Relaxed structures: P63/mmc Ti(0001) on Pnma Ca2SiO4(010)

8 cells of Ti(0001) on 1 of Ca2SiO4(010), with [1-100] along [001]; the film is strained by −0.1% and −4.7% in the plane and +1.2% along its normal. The learned potential PET-MAD placed the film on the substrate, for up to three pairs of terminations. DFT then relaxed up to 6 Å on each side of the interface, with the rest of the substrate held and the rest of the film rigid, and the same atoms of each slab alone.

The interface (Ca24O48Si12Ti40), relaxed in r2SCAN+rVV10:
124
Lattice="5.0723 0 0 0 11.1736 0 0 0 44.8" pbc="T T F"
Ca 4.864 10.66 7.031
O 3.615 1.5 7.051
O 4.601 8.242 7.524
O 4.279 5.368 8.177
O 1.182 0.945 8.297
Si 2.817 1.035 8.385
Ca 4.944 3.193 8.411
Si 4.879 6.88 8.471
O 3.411 10.685 8.63
O 1.393 6.76 8.674
Ca 2.585 8.597 8.804
O 3.419 1.922 9.64
Ca 2.632 5.454 9.923
O 4.052 7.295 9.879
Ca 5.036 0.123 10.192
O 0.966 3.671 10.454
O 1.412 9.444 10.53
O 1.086 5.967 11.74
O 1.507 0.483 11.837
Ca 2.578 2.485 11.828
Si 0.379 4.486 11.766
O 3.826 4.514 11.783
Ca 5.062 7.978 11.802
Si 2.149 10.131 11.82
O 3.771 10.173 11.786
O 1.028 3.767 13.107
O 1.508 9.353 13.107
Ca 0 0 13.479
Ca 2.536 5.587 13.479
O 3.564 1.82 13.851
O 4.044 7.407 13.851
O 1.276 1.039 15.165
Si 2.902 1.081 15.165
Ca 0.053 3.136 15.165
O 4.046 5.149 15.165
O 1.26 6.626 15.165
Si 4.707 6.668 15.165
Ca 2.483 8.723 15.165
O 3.563 10.736 15.165
O 3.564 1.82 16.479
O 4.044 7.407 16.479
Ca 0 0 16.852
Ca 2.536 5.587 16.852
O 1.028 3.767 17.224
O 1.508 9.353 17.224
O 1.51 0.437 18.538
Ca 2.59 2.45 18.538
Si 0.366 4.506 18.538
O 3.812 4.548 18.538
O 1.026 6.024 18.538
Ca 5.019 8.037 18.538
Si 2.17 10.092 18.538
O 3.796 10.135 18.538
O 1.028 3.767 19.852
O 1.508 9.353 19.852
Ca 0 0 20.224
Ca 2.536 5.587 20.224
O 3.564 1.82 20.596
O 4.044 7.407 20.596
O 1.288 1.04 21.914
Si 2.914 1.071 21.918
Ca 0.041 3.088 21.861
O 4.068 5.101 21.853
O 1.238 6.618 21.901
Si 4.685 6.642 21.894
Ca 2.507 8.771 21.92
O 3.629 10.767 21.951
O 3.51 1.859 23.238
O 3.944 7.319 23.193
Ca 2.476 5.402 23.442
Ca 0.077 0.193 23.789
O 1.483 9.558 23.891
O 0.935 3.524 24.07
O 0.843 5.961 24.932
Ca 5.069 8.109 25.047
O 3.919 10.012 24.961
Si 0.237 4.469 25.225
O 3.687 4.5 25.184
Si 2.359 9.909 25.239
Ca 2.586 2.418 25.293
O 1.768 0.178 25.834
O 2.04 8.581 26.194
Ca 2.422 6.119 26.487
O 0.856 3.973 26.69
Ti 1.882 0.383 27.878
Ti 2.008 8.789 28.178
Ti 2.025 3.344 28.456
Ti 4.648 4.639 28.456
Ti 4.304 1.798 28.569
Ti 4.356 10.235 28.598
Ti 4.672 7.42 28.81
Ti 2.187 6.136 29.195
Ti 1.053 1.782 30.616
Ti 1.036 10.268 30.654
Ti 3.451 0.456 30.756
Ti 3.572 3.296 30.81
Ti 1.046 4.503 30.884
Ti 3.543 8.798 30.855
Ti 3.86 6.011 31.019
Ti 1.053 7.588 31.056
Ti 2.056 0.472 33.239
Ti 4.592 1.869 33.239
Ti 2.056 3.266 33.239
Ti 4.592 4.663 33.239
Ti 2.056 6.059 33.239
Ti 4.592 7.456 33.239
Ti 2.056 8.853 33.239
Ti 4.592 10.249 33.239
Ti 3.622 0.468 35.615
Ti 1.086 1.865 35.615
Ti 3.622 3.262 35.615
Ti 1.086 4.658 35.615
Ti 3.622 6.055 35.615
Ti 1.086 7.452 35.615
Ti 3.622 8.848 35.615
Ti 1.086 10.245 35.615
Ti 2.029 0.465 37.822
Ti 4.565 1.861 37.822
Ti 2.029 3.258 37.822
Ti 4.565 4.655 37.822
Ti 2.029 6.052 37.822
Ti 4.565 7.448 37.822
Ti 2.029 8.845 37.822
Ti 4.565 10.242 37.822

The strained slab of P63/mmc Ti(0001) alone (Ti40), relaxed in r2SCAN+rVV10:
40
Lattice="5.0723 0 0 0 11.1736 0 0 0 22.4" pbc="T T F"
Ti 1.997 0.443 6.611
Ti 4.536 1.84 6.611
Ti 1.999 3.237 6.614
Ti 4.535 4.632 6.609
Ti 1.996 6.031 6.612
Ti 4.535 7.427 6.608
Ti 1.997 8.824 6.611
Ti 4.535 10.218 6.612
Ti 3.58 0.443 8.802
Ti 1.046 1.839 8.805
Ti 3.582 3.236 8.805
Ti 1.044 4.632 8.803
Ti 3.582 6.029 8.802
Ti 1.043 7.427 8.805
Ti 3.58 8.821 8.803
Ti 1.046 10.22 8.806
Ti 2.039 0.442 11.202
Ti 4.575 1.839 11.202
Ti 2.039 3.236 11.202
Ti 4.575 4.632 11.202
Ti 2.039 6.029 11.202
Ti 4.575 7.426 11.202
Ti 2.039 8.822 11.202
Ti 4.575 10.219 11.202
Ti 3.604 0.438 13.577
Ti 1.068 1.835 13.577
Ti 3.604 3.231 13.577
Ti 1.068 4.628 13.577
Ti 3.604 6.025 13.577
Ti 1.068 7.421 13.577
Ti 3.604 8.818 13.577
Ti 1.068 10.215 13.577
Ti 2.011 0.434 15.784
Ti 4.547 1.831 15.784
Ti 2.011 3.228 15.784
Ti 4.547 4.625 15.784
Ti 2.011 6.021 15.784
Ti 4.547 7.418 15.784
Ti 2.011 8.815 15.784
Ti 4.547 10.211 15.784
